Relaxed crystal structures

RbTl2NbO4 (Imm2), relaxed in r2SCAN+rVV10:
{"group": "Imm2", "cell": {"a": 6.25, "b": 8.474, "c": 6.601}, "sites": [["Rb", "2a", 0, 0, 0], ["Tl", "4d", 0, 0.2171, 0.4879], ["Nb", "2b", 0, 0.5, 0.9955], ["O", "4c", 0.2469, 0, 0.3472], ["O", "4d", 0, 0.3207, 0.154]]}

Nb2O5 (C2/m), relaxed in r2SCAN+rVV10:
{"group": "C2/m", "cell": {"a": 9.748, "b": 3.816, "c": 7.212, "beta": 137.1}, "sites": [["Nb", "4i", 0.279, 0, 0.219], ["O", "2a", 0, 0, 0], ["O", "4i", 0.2231, 0, -0.1427], ["O", "4i", 0.413, 0, 0.5691]]}

Nb2O5 (C2/m), relaxed in r2SCAN:
{"group": "C2/m", "cell": {"a": 9.969, "b": 3.814, "c": 7.405, "beta": 138.34}, "sites": [["Nb", "4i", 0.2778, 0, 0.2152], ["O", "2a", 0, 0, 0], ["O", "4i", 0.2249, 0, -0.1384], ["O", "4i", 0.4119, 0, 0.5613]]}

RbNbMoO4 (Pm), no spin, relaxed in r2SCAN+rVV10:
{"group": "Pm", "cell": {"a": 4.925, "b": 2.928, "c": 7.166, "beta": 102.38}, "sites": [["Rb", "1a", 0.5, 0, 0.5], ["Nb", "1a", 0.3215, 0, -0.005], ["Mo", "1b", 0.8271, 0.5, -0.0013], ["O", "1a", 0.0451, 0, 0.1751], ["O", "1a", 0.932, 0, 0.8203], ["O", "1b", 0.5472, 0.5, 0.1751], ["O", "1b", 0.4387, 0.5, 0.8176]]}

RbNbO3 (Imma), relaxed in r2SCAN+rVV10:
{"group": "Imma", "cell": {"a": 3.842, "b": 6.718, "c": 16.15}, "sites": [["Rb", "4e", 0, 0.25, 0.045], ["Nb", "4e", 0, 0.25, 0.6637], ["O", "4e", 0, 0.25, 0.7979], ["O", "8h", 0, 0.0379, 0.5976]]}
